Relaxed structures from a DFT study of the reaction O-H* + WF6 → O-WF5* + HF (first ligand exchange) on hydroxylated wurtzite ZnO(0001), with 5.6 bridging OH per nm²

They can include metastable forms and reference structures, such as a clean host or a free molecule. Learned potentials proposed many of the starting structures, and made any amorphous part.

A slab (F6H12O54WZn48), relaxed in r2SCAN+rVV10 with the first 54 atoms held:
121
Lattice="11.174 0 0 -5.587 9.677 0 0 0 27.5" pbc="T T F"
H 0.863 1.576 6
H 6.45 1.576 6
H 0.863 4.802 6
H 6.45 4.801 6
H 0.863 8.027 6
H 6.45 8.027 6
O 0.86 1.577 6.964
O 6.447 1.577 6.964
O 3.672 3.197 6.997
O 9.259 3.197 6.997
O 0.86 4.803 6.964
O 6.447 4.803 6.964
O -1.915 6.423 6.997
O 3.672 6.423 6.997
O 0.86 8.028 6.964
O 6.447 8.029 6.964
O -1.915 9.648 6.997
O 3.672 9.649 6.997
Zn 4.475 1.585 7.592
Zn 10.062 1.585 7.592
Zn 1.898 3.19 7.625
Zn 7.486 3.19 7.625
Zn -1.112 4.81 7.592
Zn 4.475 4.81 7.592
Zn -3.689 6.416 7.625
Zn 1.899 6.416 7.625
Zn -1.112 8.036 7.592
Zn 4.475 8.036 7.592
Zn -3.689 9.642 7.625
Zn 1.898 9.642 7.625
O 4.606 1.587 9.586
O 10.193 1.587 9.586
O 1.751 3.179 9.559
O 7.339 3.179 9.559
O -0.981 4.812 9.586
O 4.606 4.812 9.586
O 1.752 6.405 9.559
O 7.339 6.405 9.559
O -0.981 8.038 9.586
O 4.606 8.038 9.586
O -3.836 9.63 9.559
O 1.751 9.63 9.559
Zn 3.638 3.2 10.166
Zn 9.225 3.2 10.166
Zn -1.949 6.425 10.166
Zn 3.638 6.425 10.166
Zn -1.949 9.651 10.166
Zn 3.638 9.651 10.166
Zn 0.864 1.565 10.272
Zn 6.451 1.565 10.272
Zn 0.864 4.791 10.272
Zn 6.451 4.79 10.272
Zn 0.864 8.016 10.272
Zn 6.451 8.016 10.272
O 3.61 3.183 12.132
O 3.625 6.387 12.114
O -2.012 9.63 12.134
O 3.588 9.644 12.136
O 0.852 1.57 12.22
O 6.493 1.607 12.243
O 9.191 3.21 12.151
O 0.893 4.74 12.207
O 6.44 4.798 12.234
O -1.953 6.427 12.162
O 0.897 8.056 12.23
O 6.422 8.054 12.197
Zn 4.564 1.568 12.678
Zn -0.983 4.788 12.731
Zn -0.997 8.072 12.719
Zn 10.131 1.571 12.753
Zn 4.53 4.79 12.796
Zn 1.801 6.379 12.837
Zn 7.334 6.45 12.808
Zn 4.523 8.019 12.751
Zn 1.809 3.137 12.949
Zn 7.393 3.228 12.949
Zn -3.845 9.641 12.935
Zn 1.805 9.67 12.957
O 4.592 1.466 14.599
O 10.041 1.576 14.68
O 4.525 4.72 14.745
O -0.953 4.866 14.702
O 4.461 7.964 14.657
O -0.961 8.064 14.709
O 1.752 6.315 14.756
O 7.383 6.523 14.78
O 1.872 3.029 14.921
O -3.866 9.609 14.9
O 7.35 0.036 14.997
O 7.42 3.335 15.002
Zn -1.92 6.453 14.973
Zn -1.987 9.62 15.288
Zn 6.36 1.701 15.428
Zn 3.759 3.062 15.414
Zn -1.806 3.244 15.408
Zn 6.349 4.97 15.447
Zn 0.91 7.96 15.365
Zn 3.652 6.353 15.512
Zn 3.7 9.579 15.458
Zn 0.647 1.536 15.627
Zn 0.903 4.67 15.554
Zn 6.209 8.039 15.615
O -0.2 3.253 16.689
O 5.563 6.346 16.701
O 5.316 9.648 16.723
O 5.101 2.454 16.892
F 2.937 7.661 16.981
F 2.236 5.386 17.104
O 0.437 7.404 17.25
O 4.096 0.048 17.275
H 4.53 0.943 17.367
H 5.351 3.008 17.639
H -0.182 3.4 17.641
H 5.353 6.33 17.641
H -0.862 9.044 17.563
H 5.16 9.59 17.671
W 1.649 6.899 18.448
F 0.816 5.266 18.924
F 2.15 8.661 18.924
F 3.318 6.351 19.151
F 0.681 7.276 19.996

A slab (F6H12O54WZn48), relaxed in r2SCAN+rVV10 with the first 54 atoms held:
121
Lattice="11.174 0 0 -5.587 9.677 0 0 0 27.5" pbc="T T F"
H 0.863 1.576 6
H 6.45 1.576 6
H 0.863 4.802 6
H 6.45 4.801 6
H 0.863 8.027 6
H 6.45 8.027 6
O 0.86 1.577 6.964
O 6.447 1.577 6.964
O 3.672 3.197 6.997
O 9.259 3.197 6.997
O 0.86 4.803 6.964
O 6.447 4.803 6.964
O -1.915 6.423 6.997
O 3.672 6.423 6.997
O 0.86 8.028 6.964
O 6.447 8.029 6.964
O -1.915 9.648 6.997
O 3.672 9.649 6.997
Zn 4.475 1.585 7.592
Zn 10.062 1.585 7.592
Zn 1.898 3.19 7.625
Zn 7.486 3.19 7.625
Zn -1.112 4.81 7.592
Zn 4.475 4.81 7.592
Zn -3.689 6.416 7.625
Zn 1.899 6.416 7.625
Zn -1.112 8.036 7.592
Zn 4.475 8.036 7.592
Zn -3.689 9.642 7.625
Zn 1.898 9.642 7.625
O 4.606 1.587 9.586
O 10.193 1.587 9.586
O 1.751 3.179 9.559
O 7.339 3.179 9.559
O -0.981 4.812 9.586
O 4.606 4.812 9.586
O 1.752 6.405 9.559
O 7.339 6.405 9.559
O -0.981 8.038 9.586
O 4.606 8.038 9.586
O -3.836 9.63 9.559
O 1.751 9.63 9.559
Zn 3.638 3.2 10.166
Zn 9.225 3.2 10.166
Zn -1.949 6.425 10.166
Zn 3.638 6.425 10.166
Zn -1.949 9.651 10.166
Zn 3.638 9.651 10.166
Zn 0.864 1.565 10.272
Zn 6.451 1.565 10.272
Zn 0.864 4.791 10.272
Zn 6.451 4.79 10.272
Zn 0.864 8.016 10.272
Zn 6.451 8.016 10.272
O 3.613 3.169 12.139
O 9.207 3.215 12.14
O 3.618 6.403 12.104
O -2.004 9.637 12.148
O 3.583 9.652 12.131
O 0.861 1.567 12.22
O 6.477 1.606 12.248
O 0.893 4.743 12.209
O 6.443 4.798 12.215
O -1.976 6.426 12.172
O 6.433 8.04 12.203
O 0.892 8.054 12.234
Zn 4.563 1.565 12.729
Zn 10.136 1.575 12.739
Zn -0.985 4.8 12.735
Zn 4.529 8.028 12.733
Zn -1.006 8.059 12.718
Zn 4.538 4.8 12.754
Zn 1.803 6.378 12.837
Zn 1.808 3.141 12.948
Zn 7.402 3.235 12.926
Zn 7.31 6.428 12.869
Zn -3.846 9.633 12.934
Zn 1.801 9.674 12.95
O 4.464 8.002 14.637
O 4.587 1.469 14.685
O 10.064 1.58 14.663
O 4.504 4.771 14.678
O -0.937 4.89 14.707
O -0.969 8.049 14.712
O 1.769 6.318 14.761
O 7.338 6.454 14.847
O 1.87 3.042 14.93
O 7.47 3.33 14.925
O -3.871 9.599 14.905
O 7.345 0.049 14.995
Zn -1.964 6.447 14.988
Zn 0.917 7.962 15.339
Zn -1.995 9.61 15.284
Zn 6.395 1.737 15.422
Zn 3.76 3.126 15.38
Zn -1.796 3.251 15.376
Zn 3.703 9.603 15.442
Zn 3.668 6.388 15.468
Zn 0.65 1.533 15.614
Zn 0.897 4.686 15.56
Zn 6.267 4.853 15.602
Zn 6.2 8.012 15.621
O 5.384 3.049 16.686
O -0.212 3.241 16.688
O 5.459 6.372 16.713
O 5.312 9.649 16.728
F 2.879 7.696 16.947
F 2.053 5.436 17.197
O 0.417 7.457 17.249
O -1.693 9.1 17.294
H -0.925 8.491 17.427
H 5.333 3.044 17.647
H -0.234 3.344 17.645
H 5.196 6.382 17.641
H 5.123 9.586 17.669
H -1.79 9.621 18.097
W 1.644 7.021 18.475
F 2.288 8.727 18.952
F 3.346 6.452 19.1
F 0.971 5.453 19.259
F 0.487 7.618 19.832

A slab (F6H12O54WZn48), relaxed in r2SCAN+rVV10 with the first 54 atoms held:
121
Lattice="11.174 0 0 -5.587 9.677 0 0 0 27.5" pbc="T T F"
H 0.863 1.576 6
H 6.45 1.576 6
H 0.863 4.802 6
H 6.45 4.801 6
H 0.863 8.027 6
H 6.45 8.027 6
O 0.86 1.577 6.964
O 6.447 1.577 6.964
O 3.672 3.197 6.997
O 9.259 3.197 6.997
O 0.86 4.803 6.964
O 6.447 4.803 6.964
O -1.915 6.423 6.997
O 3.672 6.423 6.997
O 0.86 8.028 6.964
O 6.447 8.029 6.964
O -1.915 9.648 6.997
O 3.672 9.649 6.997
Zn 4.475 1.585 7.592
Zn 10.062 1.585 7.592
Zn 1.898 3.19 7.625
Zn 7.486 3.19 7.625
Zn -1.112 4.81 7.592
Zn 4.475 4.81 7.592
Zn -3.689 6.416 7.625
Zn 1.899 6.416 7.625
Zn -1.112 8.036 7.592
Zn 4.475 8.036 7.592
Zn -3.689 9.642 7.625
Zn 1.898 9.642 7.625
O 4.606 1.587 9.586
O 10.193 1.587 9.586
O 1.751 3.179 9.559
O 7.339 3.179 9.559
O -0.981 4.812 9.586
O 4.606 4.812 9.586
O 1.752 6.405 9.559
O 7.339 6.405 9.559
O -0.981 8.038 9.586
O 4.606 8.038 9.586
O -3.836 9.63 9.559
O 1.751 9.63 9.559
Zn 3.638 3.2 10.166
Zn 9.225 3.2 10.166
Zn -1.949 6.425 10.166
Zn 3.638 6.425 10.166
Zn -1.949 9.651 10.166
Zn 3.638 9.651 10.166
Zn 0.864 1.565 10.272
Zn 6.451 1.565 10.272
Zn 0.864 4.791 10.272
Zn 6.451 4.79 10.272
Zn 0.864 8.016 10.272
Zn 6.451 8.016 10.272
O 3.619 3.152 12.126
O 9.226 3.197 12.145
O -1.997 6.429 12.144
O 3.621 6.39 12.144
O -1.984 9.636 12.11
O 9.209 0.002 12.161
O 0.866 1.56 12.204
O 6.47 1.576 12.223
O 6.413 4.809 12.211
O 6.434 7.977 12.19
O 0.89 8.072 12.249
O 0.891 4.818 12.262
Zn -1.042 4.831 12.72
Zn -1.043 8.049 12.743
Zn 4.556 8.032 12.727
Zn 4.559 1.546 12.762
Zn 10.18 1.595 12.815
Zn 7.372 3.222 12.836
Zn 4.532 4.753 12.807
Zn -3.817 9.591 12.839
Zn 1.819 3.13 12.884
Zn 7.341 6.399 12.939
Zn 1.821 6.466 12.871
Zn 7.408 0.011 12.95
O 4.465 8.02 14.648
O 4.607 1.432 14.683
O 4.404 4.648 14.741
O -0.995 4.878 14.704
O -1.025 8.061 14.676
O -3.886 9.462 14.742
O -0.937 1.674 14.782
O 7.409 3.289 14.786
O 1.75 3.151 14.854
O 7.328 6.343 14.898
O 7.441 0.08 15.008
Zn 0.879 4.809 15.034
O 1.797 6.497 14.95
Zn 9.265 3.251 15.275
Zn -1.973 6.498 15.337
Zn 9.393 0.008 15.402
Zn 6.386 1.731 15.411
Zn 3.743 6.37 15.363
Zn 0.777 8.144 15.37
Zn -2.052 9.641 15.447
Zn 0.933 1.396 15.62
Zn 3.677 2.967 15.593
Zn 6.232 4.776 15.606
Zn 6.273 7.965 15.601
O 2.701 1.539 16.712
O 5.549 3.089 16.714
O 5.309 6.391 16.701
O 5.358 9.629 16.732
F -2.56 8.346 16.996
O -1.26 6.266 17.226
F -0.093 8.539 17.168
O -1.827 3.687 17.314
H -1.567 4.629 17.475
H 2.842 1.279 17.629
H 5.572 2.99 17.67
H 5.263 6.409 17.661
H 5.337 9.533 17.689
H -1.502 3.159 18.048
W -1.375 7.529 18.487
F -1.554 9.336 19.046
F -3.156 7.426 19.072
F 0.301 7.635 19.304
F -1.382 6.137 19.757

A slab (F6H12O54WZn48), relaxed in r2SCAN+rVV10 with the first 54 atoms held:
121
Lattice="11.174 0 0 -5.587 9.677 0 0 0 27.5" pbc="T T F"
H 0.863 1.576 6
H 6.45 1.576 6
H 0.863 4.802 6
H 6.45 4.802 6
H 0.863 8.027 6
H 6.45 8.027 6
O 0.86 1.577 6.964
O 6.447 1.577 6.964
O 3.672 3.197 6.997
O 9.259 3.197 6.997
O 0.86 4.803 6.964
O 6.447 4.803 6.964
O -1.915 6.423 6.997
O 3.672 6.423 6.997
O 0.86 8.028 6.964
O 6.447 8.029 6.964
O -1.915 9.648 6.997
O 3.672 9.648 6.997
Zn 4.475 1.585 7.592
Zn 10.062 1.585 7.592
Zn 1.898 3.19 7.626
Zn 7.486 3.19 7.626
Zn -1.112 4.81 7.592
Zn 4.475 4.81 7.592
Zn -3.688 6.416 7.626
Zn 1.898 6.416 7.626
Zn -1.112 8.036 7.592
Zn 4.475 8.036 7.592
Zn -3.688 9.642 7.626
Zn 1.898 9.642 7.626
O 4.606 1.587 9.586
O 10.193 1.587 9.586
O 1.752 3.179 9.559
O 7.339 3.179 9.559
O -0.981 4.812 9.586
O 4.606 4.812 9.586
O 1.752 6.405 9.559
O 7.339 6.405 9.559
O -0.981 8.038 9.586
O 4.606 8.038 9.586
O -3.836 9.63 9.559
O 1.752 9.63 9.559
Zn 3.638 3.2 10.166
Zn 9.225 3.2 10.166
Zn -1.949 6.425 10.166
Zn 3.638 6.425 10.166
Zn -1.949 9.651 10.166
Zn 3.638 9.651 10.166
Zn 0.864 1.565 10.272
Zn 6.451 1.565 10.272
Zn 0.864 4.791 10.272
Zn 6.451 4.79 10.272
Zn 0.864 8.016 10.272
Zn 6.451 8.016 10.272
O 3.585 3.18 12.131
O 9.181 3.211 12.134
O -1.967 6.431 12.118
O 3.616 6.388 12.131
O -2.019 9.635 12.117
O 3.571 9.638 12.142
O 0.851 1.605 12.213
O 6.489 1.579 12.249
O 0.886 4.779 12.226
O 6.471 4.819 12.235
O 0.905 8.016 12.245
O 6.444 8.032 12.204
Zn 4.551 1.564 12.664
Zn 10.127 1.58 12.713
Zn -1.019 4.82 12.72
Zn 4.558 4.773 12.724
Zn -1.022 8.046 12.695
Zn 4.547 8.024 12.715
Zn 7.386 3.217 12.926
Zn 1.809 6.373 12.916
Zn 7.398 6.457 12.899
Zn -3.853 9.657 12.899
Zn 1.784 3.173 12.982
Zn 1.78 9.632 12.974
O 4.563 1.488 14.583
O 10.027 1.58 14.634
O -1.045 4.864 14.648
O 4.493 7.991 14.636
O -0.999 8.104 14.626
O 4.582 4.685 14.673
O 1.676 0.011 14.849
O 1.865 6.311 14.915
O -3.718 6.515 14.865
O 1.821 3.152 14.971
O 7.384 3.285 14.975
O 1.723 9.624 15.068
Zn -2.03 9.619 15.235
Zn -1.853 3.238 15.339
Zn 3.769 6.339 15.338
Zn 6.325 1.666 15.412
Zn 3.724 3.076 15.375
Zn 6.383 4.965 15.4
Zn -1.836 6.504 15.395
Zn 0.769 7.885 15.429
Zn 3.689 9.612 15.369
Zn 0.626 1.565 15.63
Zn 0.704 4.759 15.596
Zn 6.278 8.067 15.628
O -0.287 3.211 16.69
O 5.384 6.32 16.658
O -0.201 6.532 16.681
O 5.227 9.619 16.681
O 5.087 2.514 16.856
F -3.045 8.105 17.124
O 4.028 0.18 17.184
H 4.469 1.08 17.293
H -0.344 3.175 17.649
H 5.402 6.395 17.617
H -0.362 6.719 17.612
H 5.242 9.571 17.642
H 5.323 3.003 17.651
F 1.798 1.074 18.133
W -2.708 9.303 18.676
F -4.416 8.492 18.896
F -1.546 7.908 19.102
F 4.052 0.943 19.364
F -3.045 9.379 20.51

A slab (F5H11O54WZn48), relaxed in r2SCAN+rVV10 with the first 54 atoms held:
119
Lattice="11.174 0 0 -5.587 9.677 0 0 0 27.5" pbc="T T F"
H 0.863 1.576 6
H 6.45 1.576 6
H 0.863 4.802 6
H 6.45 4.801 6
H 0.863 8.027 6
H 6.45 8.027 6
O 0.86 1.577 6.964
O 6.447 1.577 6.964
O 3.672 3.197 6.997
O 9.259 3.197 6.997
O 0.86 4.803 6.964
O 6.447 4.803 6.964
O -1.915 6.423 6.997
O 3.672 6.423 6.997
O 0.86 8.028 6.964
O 6.447 8.029 6.964
O -1.915 9.648 6.997
O 3.672 9.649 6.997
Zn 4.475 1.585 7.592
Zn 10.062 1.585 7.592
Zn 1.898 3.19 7.625
Zn 7.486 3.19 7.625
Zn -1.112 4.81 7.592
Zn 4.475 4.81 7.592
Zn -3.689 6.416 7.625
Zn 1.899 6.416 7.625
Zn -1.112 8.036 7.592
Zn 4.475 8.036 7.592
Zn -3.689 9.642 7.625
Zn 1.898 9.642 7.625
O 4.606 1.587 9.586
O 10.193 1.587 9.586
O 1.751 3.179 9.559
O 7.339 3.179 9.559
O -0.981 4.812 9.586
O 4.606 4.812 9.586
O 1.752 6.405 9.559
O 7.339 6.405 9.559
O -0.981 8.038 9.586
O 4.606 8.038 9.586
O -3.836 9.63 9.559
O 1.751 9.63 9.559
Zn 3.638 3.2 10.166
Zn 9.225 3.2 10.166
Zn -1.949 6.425 10.166
Zn 3.638 6.425 10.166
Zn -1.949 9.651 10.166
Zn 3.638 9.651 10.166
Zn 0.864 1.565 10.272
Zn 6.451 1.565 10.272
Zn 0.864 4.791 10.272
Zn 6.451 4.79 10.272
Zn 0.864 8.016 10.272
Zn 6.451 8.016 10.272
O 3.607 3.181 12.126
O 9.175 3.201 12.127
O -2.014 6.418 12.13
O 3.567 6.418 12.144
O -1.999 9.636 12.127
O 3.607 9.656 12.126
O 0.889 1.556 12.223
O 6.476 1.594 12.223
O 0.9 4.797 12.247
O 6.449 4.786 12.216
O 0.899 8.03 12.246
O 6.449 8.041 12.216
Zn 4.566 1.565 12.698
Zn 10.152 1.596 12.698
Zn -1.029 4.806 12.67
Zn 4.548 4.807 12.715
Zn -1.029 8.031 12.671
Zn 4.548 8.03 12.715
Zn 1.805 3.152 12.915
Zn 7.315 6.413 12.907
Zn 1.805 9.675 12.914
Zn 7.374 3.204 12.97
Zn 1.777 6.414 12.98
Zn -3.8 9.623 12.97
O 4.562 1.514 14.624
O 10.15 1.643 14.623
O 4.488 4.801 14.638
O -1.014 4.853 14.608
O -1.014 7.98 14.609
O 4.488 8.034 14.638
O 7.431 0.049 14.917
O 1.844 3.104 14.917
O 7.294 6.415 14.875
O 7.415 3.227 14.955
O -3.759 9.603 14.954
Zn -1.988 6.417 15.144
O 1.715 6.416 15.083
Zn 9.34 0.016 15.321
Zn 3.752 3.142 15.321
Zn -1.859 3.246 15.365
Zn 0.751 4.676 15.431
Zn 3.69 6.417 15.378
Zn 0.751 8.155 15.431
Zn -1.859 9.588 15.366
Zn 0.714 1.53 15.566
Zn 6.301 1.624 15.566
Zn 6.251 4.817 15.643
Zn 6.252 8.015 15.643
O 10.889 0.024 16.684
O 5.302 3.134 16.684
O -0.247 3.332 16.684
O 5.227 6.417 16.712
O -0.246 9.503 16.684
O -1.339 6.416 17.144
F 7.723 5.018 17.522
F -3.449 7.819 17.518
H 10.815 0.019 17.642
H 5.228 3.14 17.643
H -0.365 3.475 17.629
H -0.364 9.362 17.629
H 5.216 6.418 17.675
W -2.517 6.419 18.432
F -1.736 5.129 19.511
F 7.062 6.423 19.484
F -1.733 7.712 19.506

A slab (F5H11O54WZn48), relaxed in r2SCAN+rVV10 with the first 54 atoms held:
119
Lattice="11.174 0 0 -5.587 9.677 0 0 0 27.5" pbc="T T F"
H 0.863 1.576 6
H 6.45 1.576 6
H 0.863 4.802 6
H 6.45 4.801 6
H 0.863 8.027 6
H 6.45 8.027 6
O 0.86 1.577 6.964
O 6.447 1.577 6.964
O 3.672 3.197 6.997
O 9.259 3.197 6.997
O 0.86 4.803 6.964
O 6.447 4.803 6.964
O -1.915 6.423 6.997
O 3.672 6.423 6.997
O 0.86 8.028 6.964
O 6.447 8.029 6.964
O -1.915 9.648 6.997
O 3.672 9.649 6.997
Zn 4.475 1.585 7.592
Zn 10.062 1.585 7.592
Zn 1.898 3.19 7.625
Zn 7.486 3.19 7.625
Zn -1.112 4.81 7.592
Zn 4.475 4.81 7.592
Zn -3.689 6.416 7.625
Zn 1.899 6.416 7.625
Zn -1.112 8.036 7.592
Zn 4.475 8.036 7.592
Zn -3.689 9.642 7.625
Zn 1.898 9.642 7.625
O 4.606 1.587 9.586
O 10.193 1.587 9.586
O 1.751 3.179 9.559
O 7.339 3.179 9.559
O -0.981 4.812 9.586
O 4.606 4.812 9.586
O 1.752 6.405 9.559
O 7.339 6.405 9.559
O -0.981 8.038 9.586
O 4.606 8.038 9.586
O -3.836 9.63 9.559
O 1.751 9.63 9.559
Zn 3.638 3.2 10.166
Zn 9.225 3.2 10.166
Zn -1.949 6.425 10.166
Zn 3.638 6.425 10.166
Zn -1.949 9.651 10.166
Zn 3.638 9.651 10.166
Zn 0.864 1.565 10.272
Zn 6.451 1.565 10.272
Zn 0.864 4.791 10.272
Zn 6.451 4.79 10.272
Zn 0.864 8.016 10.272
Zn 6.451 8.016 10.272
O 3.611 3.157 12.134
O 9.203 3.22 12.129
O -2.001 6.436 12.126
O 3.598 6.402 12.129
O -1.993 9.616 12.137
O 3.582 9.66 12.134
O 0.873 1.574 12.216
O 6.474 1.599 12.243
O 0.887 4.78 12.236
O 6.462 4.809 12.212
O 0.9 8.027 12.247
O 6.433 8.036 12.21
Zn 4.558 1.542 12.722
Zn 10.143 1.593 12.706
Zn -1.029 4.841 12.723
Zn 4.559 4.785 12.698
Zn -1.018 8.016 12.75
Zn 4.534 8.034 12.704
Zn 1.803 3.158 12.929
Zn 7.399 3.229 12.913
Zn 1.797 6.39 12.928
Zn 7.352 6.434 12.909
Zn -3.822 9.632 12.916
Zn 1.785 9.66 12.94
O 10.1 1.626 14.633
O 4.534 4.731 14.626
O 4.438 8.036 14.63
O 4.57 1.442 14.672
O -1.034 4.921 14.656
O -0.97 7.99 14.687
O 1.857 3.102 14.923
O 7.451 3.3 14.91
O 1.828 6.33 14.942
O 7.287 6.466 14.865
O -3.856 9.626 14.886
O 7.36 0.046 14.981
Zn 3.758 3.099 15.343
Zn -1.819 3.275 15.346
Zn 3.745 6.364 15.336
Zn -1.97 9.554 15.312
Zn 9.295 0.007 15.363
Zn 6.368 1.717 15.425
Zn -2.003 6.444 15.403
Zn 0.861 8.002 15.445
Zn 0.757 4.708 15.464
Zn 0.679 1.556 15.582
Zn 6.281 4.844 15.563
Zn 6.212 8.047 15.555
O 5.372 3.07 16.665
O -0.215 3.288 16.665
O 5.308 6.382 16.701
O 5.29 9.66 16.686
F -0.122 6.552 16.789
O -1.555 9.027 17.176
O -2.283 6.477 17.446
F 0.911 8.452 17.516
H 5.29 2.926 17.613
H -0.313 3.465 17.607
H 5.126 6.359 17.645
H 5.188 9.658 17.643
H -3.149 6.637 17.837
W -0.885 7.78 18.236
F -0.019 6.405 19.224
F -2.318 7.774 19.458
F -0.283 8.969 19.538

A slab (F5H11O54WZn48), relaxed in r2SCAN+rVV10 with the first 54 atoms held:
119
Lattice="11.174 0 0 -5.587 9.677 0 0 0 27.5" pbc="T T F"
H 0.863 1.576 6
H 6.45 1.576 6
H 0.863 4.802 6
H 6.45 4.802 6
H 0.863 8.027 6
H 6.45 8.027 6
O 0.86 1.577 6.964
O 6.447 1.577 6.964
O 3.672 3.197 6.997
O 9.259 3.197 6.997
O 0.86 4.803 6.964
O 6.447 4.803 6.964
O -1.915 6.423 6.997
O 3.672 6.423 6.997
O 0.86 8.028 6.964
O 6.447 8.029 6.964
O -1.915 9.648 6.997
O 3.672 9.648 6.997
Zn 4.475 1.585 7.592
Zn 10.062 1.585 7.592
Zn 1.898 3.19 7.626
Zn 7.486 3.19 7.626
Zn -1.112 4.81 7.592
Zn 4.475 4.81 7.592
Zn -3.688 6.416 7.626
Zn 1.898 6.416 7.626
Zn -1.112 8.036 7.592
Zn 4.475 8.036 7.592
Zn -3.688 9.642 7.626
Zn 1.898 9.642 7.626
O 4.606 1.587 9.586
O 10.193 1.587 9.586
O 1.752 3.179 9.559
O 7.339 3.179 9.559
O -0.981 4.812 9.586
O 4.606 4.812 9.586
O 1.752 6.405 9.559
O 7.339 6.405 9.559
O -0.981 8.038 9.586
O 4.606 8.038 9.586
O -3.836 9.63 9.559
O 1.752 9.63 9.559
Zn 3.638 3.2 10.166
Zn 9.225 3.2 10.166
Zn -1.949 6.425 10.166
Zn 3.638 6.425 10.166
Zn -1.949 9.651 10.166
Zn 3.638 9.651 10.166
Zn 0.864 1.565 10.272
Zn 6.451 1.565 10.272
Zn 0.864 4.791 10.272
Zn 6.451 4.79 10.272
Zn 0.864 8.016 10.272
Zn 6.451 8.016 10.272
O 3.609 3.171 12.123
O 9.202 3.223 12.133
O -2 6.436 12.13
O 3.58 6.406 12.138
O -1.996 9.62 12.132
O 3.582 9.659 12.137
O 0.867 1.565 12.214
O 6.49 1.595 12.234
O 0.891 4.782 12.245
O 6.454 4.801 12.212
O 0.913 8.026 12.246
O 6.422 8.027 12.207
Zn 4.57 1.557 12.682
Zn 10.137 1.591 12.711
Zn -1.027 4.839 12.718
Zn 4.552 4.796 12.707
Zn -1.003 8.023 12.719
Zn 4.527 8.034 12.72
Zn 1.806 3.145 12.913
Zn 7.395 3.226 12.926
Zn 7.34 6.427 12.904
Zn -3.83 9.621 12.906
Zn 1.787 6.396 12.964
Zn 1.787 9.66 12.961
O 4.584 1.483 14.612
O 10.107 1.63 14.64
O 4.512 4.753 14.634
O 4.433 8.035 14.647
O -1.013 4.926 14.664
O -0.942 8.013 14.656
O 1.863 3.06 14.908
O 7.45 3.305 14.92
O 7.297 6.453 14.859
O -3.844 9.594 14.876
O 7.362 0.055 15
O 1.776 6.326 15.011
Zn -1.964 9.586 15.221
Zn 3.766 3.1 15.34
Zn -1.99 6.479 15.303
Zn 9.296 0.012 15.374
Zn -1.822 3.276 15.351
Zn 0.784 4.648 15.415
Zn 3.718 6.376 15.359
Zn 6.35 1.712 15.452
Zn 0.814 8.046 15.528
Zn 0.69 1.519 15.587
Zn 6.27 4.849 15.573
Zn 6.223 8.028 15.603
O 5.362 3.072 16.662
O -0.209 3.309 16.667
O 5.3 6.389 16.691
O 5.308 9.668 16.681
F -0.964 9.545 16.945
O -1.797 6.924 17.19
O 0.661 7.973 17.483
H 5.259 2.873 17.599
H -0.298 3.445 17.616
H 5.312 9.662 17.644
H 5.25 6.384 17.651
H 1.135 7.292 17.972
F -2.875 9.093 18.177
W -1.246 8.09 18.404
F -0.176 6.83 19.368
F -0.494 9.511 19.402
F -2.321 7.538 19.825
